Relaxed structures from a DFT study of an O vacancy near the interface of amorphous HfO2 on amorphous InGaZnO4

They can include metastable forms and reference structures, such as a clean host or a free molecule. Learned potentials proposed many of the starting structures, and made any amorphous part.

A reaction's end (Ga20HHf40In20O159Zn20, charge +1), relaxed in HSE06:
260
Lattice="11 0 0 0 11 0 0 0 26.3517" pbc="T T T"
O 6.168 8.391 0.02
O 2.925 0.408 0.122
In 1.655 9.43 0.202
O 4.407 5.822 0.429
O 3.426 8.394 0.583
H 3.738 0.391 0.676
Ga 0.847 4.264 0.714
O 10.372 5.561 0.876
Zn 5.25 2.105 1.096
In 8.999 2.545 1.079
O 0.207 8.005 1.11
O 7.826 9.833 1.446
Zn 7.022 7.695 1.676
O 1.91 5.454 1.85
O 7.237 5.573 1.769
In 4.913 9.843 1.751
In 9.806 9.537 1.936
O 0.8 10.36 1.944
O 6.882 2.57 2.074
O 0.916 3 2.142
Zn 7.289 0.559 2.172
In 1.86 1.151 2.208
In 3.705 6.754 2.171
O 3.723 2.226 2.312
Ga 9.04 5.655 2.348
Ga 0.745 6.798 2.433
O 8.832 7.563 2.413
O 9.179 1.047 2.817
O 9.258 3.832 2.789
O 5.373 7.957 2.773
Zn 2.986 3.934 2.862
Zn 6.292 4.242 2.947
O 3.229 10.537 2.984
O 2.051 7.873 3.096
O 4.595 5.002 3.438
O 6 0.073 3.596
Ga 1.695 9.622 3.633
O 10.562 6.04 3.651
Zn 4.292 0.987 3.831
In 0.166 3.967 3.897
O 10.372 9.354 3.994
Zn 8.339 2.488 4.084
O 1.204 0.741 4.224
O 7.742 6.054 4.547
O 2.074 4.159 4.587
In 9.172 7.679 4.609
In 10.21 0.389 4.691
In 5.834 7.251 4.706
O 6.797 3.339 4.975
O 3.741 6.937 4.962
O 7.322 8.702 5.03
Ga 6.901 10.442 5.022
O 10.188 2.766 5.257
O 8.251 0.702 5.426
O 3.76 1.767 5.497
O 2.074 9.477 5.478
In 3.708 4.932 5.551
Ga 7.302 4.869 5.888
Zn 5.46 2.208 6.13
In 2.048 0.671 6.175
Ga 3.055 8.086 6.176
O 5.693 5.686 6.286
O 6.012 0.139 6.481
O 9.949 7.559 6.535
O 10.994 10.777 6.577
O 4.786 8.536 6.786
Zn 0.433 8.831 6.844
Ga 10.632 3.11 7.021
Ga 7.755 1.029 7.239
O 8.359 4.926 7.4
O 1.868 7.474 7.416
O 0.095 4.823 7.467
O 1.01 1.981 7.636
O 3.35 4.578 7.565
Ga 9.774 6.137 7.638
Ga 4.882 10.181 7.578
O 6.502 2.351 7.733
Zn 5.581 7 7.744
O 3.139 10.739 7.761
O 9.221 2.218 7.86
Zn 1.784 5.648 8.095
O 8.467 10.644 8.206
In 10.421 0.423 8.5
O 7.211 7.303 8.721
O 0.596 9.555 8.891
In 7.807 3.536 8.97
O 5.752 10.456 9.146
Zn 2.029 2.3 9.204
Ga 4.213 4.574 9.273
O 4.535 6.474 9.282
In 7.569 9.202 9.327
Ga 2.369 10.016 9.308
O 10.241 6.706 9.376
Zn 5.502 1.454 9.511
O 3.936 2.725 9.57
O 6.106 4.509 10.037
O 3.645 8.931 10.022
O 2.423 5.425 10.12
Ga 10.896 8.356 10.121
O 2.156 0.502 10.309
O 7.199 1.991 10.29
O 10.121 0.946 10.45
O 9.024 4 10.627
In 6.326 6.619 10.574
Ga 3.169 7.168 10.561
O 9.271 9.036 10.648
Ga 9.617 5.726 10.824
O 1.342 2.792 10.967
O 1.404 7.915 11.092
O 6.475 8.779 11.121
Ga 4.931 9.895 11.107
O 5.046 0.728 11.361
In 8.339 0.699 11.375
Zn 0.669 0.606 11.606
In 3.375 1.877 11.601
Ga 1.699 4.447 11.64
O 8.158 6.451 11.645
Zn 6.772 3.359 11.729
O 0.003 5.246 11.919
O 4.544 6.753 11.902
O 3.462 3.935 12.185
In 9.88 3.249 12.464
In 8.561 8.459 12.573
O 0.265 9.936 12.566
O 4.227 9.444 12.768
O 7.929 2.184 12.898
Ga 4.452 5.236 12.9
Ga 1.035 8.315 12.969
O 8.058 10.522 13.004
O 10.738 1.555 13.203
O 6.169 4.537 13.169
O 2.583 1.004 13.299
O 1.993 6.674 13.445
O 10.368 7.487 13.368
Zn 5.498 8.258 13.457
O 1.111 3.901 13.594
Zn 7.737 5.817 13.736
O 7.204 7.652 13.861
Zn 10.238 10.714 13.938
O 9.361 4.609 13.983
Hf 0.2 5.723 14.128
Zn 3.249 10.318 14.126
Hf 1.394 2.11 14.458
Hf 7.394 0.964 14.605
O 4.239 5.499 14.729
O 1.826 8.837 14.724
O 5.625 2.241 15.048
Hf 2.969 7.113 15.251
O 4.679 8.204 15.291
Hf 5.653 4.216 15.386
O 8.925 10.87 15.374
O 0.627 0.298 15.496
O 8.405 2.346 15.71
O 7.314 5.198 15.693
O 6.057 10.816 15.696
O 2.848 2.602 15.826
O 1.615 5.647 15.814
O 0.068 2.767 15.931
O 10.17 5.999 15.912
O 3.308 10.731 16.029
Hf 9.161 4.256 16.173
Hf 4.493 1.24 16.493
Hf 9.964 1.134 16.552
Hf 5.823 9.014 16.728
Hf 1.267 9.711 16.667
O 7.482 7.996 16.911
O 2.378 7.834 17.108
O 10.783 8.232 17.104
O 5.365 4.244 17.321
Hf 0.575 6.384 17.431
Hf 1.724 3.32 17.456
O 10.842 4.308 17.637
O 10.435 10.571 17.782
O 5.064 7.377 17.862
O 5.828 1.444 18.012
O 8.273 4.566 17.952
Hf 6.714 6.076 18.113
Hf 9.011 8.709 18.095
O 3.438 2.244 18.227
O 9.296 1.926 18.296
O 2.209 10.217 18.31
O 2.077 5.101 18.522
O 5.059 9.891 18.462
O 7.913 10.352 18.524
O 0.996 1.95 18.646
Hf 3.503 8.463 18.924
Hf 5.188 3.168 19.118
O 8.111 7.127 19.167
Hf 9.759 3.727 19.261
O 10.549 6.091 19.291
Hf 9.638 0.351 19.612
Hf 2.515 0.797 19.627
O 1.626 7.7 19.622
Hf 6.28 0.207 19.693
O 5.789 5.262 19.671
O 9.944 8.951 19.915
O 6.779 2.434 20.179
O 4.509 1.233 20.314
Hf 1.365 5.721 20.344
O 8.572 4.687 20.545
O 2.968 9.853 20.544
O 0.487 0.126 20.562
O 4.225 7.537 20.583
O 0.359 4.013 20.675
O 9.6 2.169 20.766
O 4.124 3.781 20.761
O 8.077 0.109 20.889
Hf 9.243 6.567 20.864
Hf 0.772 9.064 20.961
O 2.219 1.935 21.338
O 5.987 9.812 21.359
Hf 4.657 5.668 21.531
O 0.146 6.922 21.715
Hf 0.319 2.237 21.789
Hf 7.508 3.415 21.762
O 7.894 7.699 21.809
O 2.551 5.865 21.942
Hf 4.177 9.084 22.114
Hf 4.061 2.299 22.232
O 6.467 5.079 22.272
Hf 7.889 9.656 22.285
O 2.059 8.612 22.525
O 10.136 9.382 22.458
O 4.107 0.144 22.683
O 6.078 2.285 22.901
O 8.918 5.521 22.874
O 5.087 7.299 22.985
O 4.086 4.167 23.241
O 0.261 0.885 23.329
O 8.546 2.855 23.418
Hf 1.51 6.9 23.421
O 0.274 3.379 23.503
Hf 7.202 6.648 23.49
O 8.48 10.859 23.944
O 7.175 8.684 24.013
O 2.979 1.863 24.113
Hf 10.421 10.242 24.213
Hf 9.621 4.376 24.379
O 3.923 9.214 24.375
Hf 4.082 0.163 24.611
O 0.103 5.883 24.593
Hf 7.086 2.096 24.729
O 2.991 6.335 24.655
O 0.656 8.433 24.813
O 5.998 0.281 24.946
Hf 1.097 2.029 24.878
O 5.843 5.813 24.852
Hf 3.959 4.458 25.18
O 8.49 6.336 25.232
Hf 4.588 7.481 25.329
O 0.601 0.172 25.666
O 5.374 2.946 25.692
O 8.092 3.691 25.742
Hf 7.464 9.935 25.685
Hf 10.219 7.201 25.836
O 9.384 9.137 25.772
O 2.186 3.674 25.892
O 10.633 3.06 26.057
O 8.037 1.033 26.27
Zn 6.964 5.211 26.283
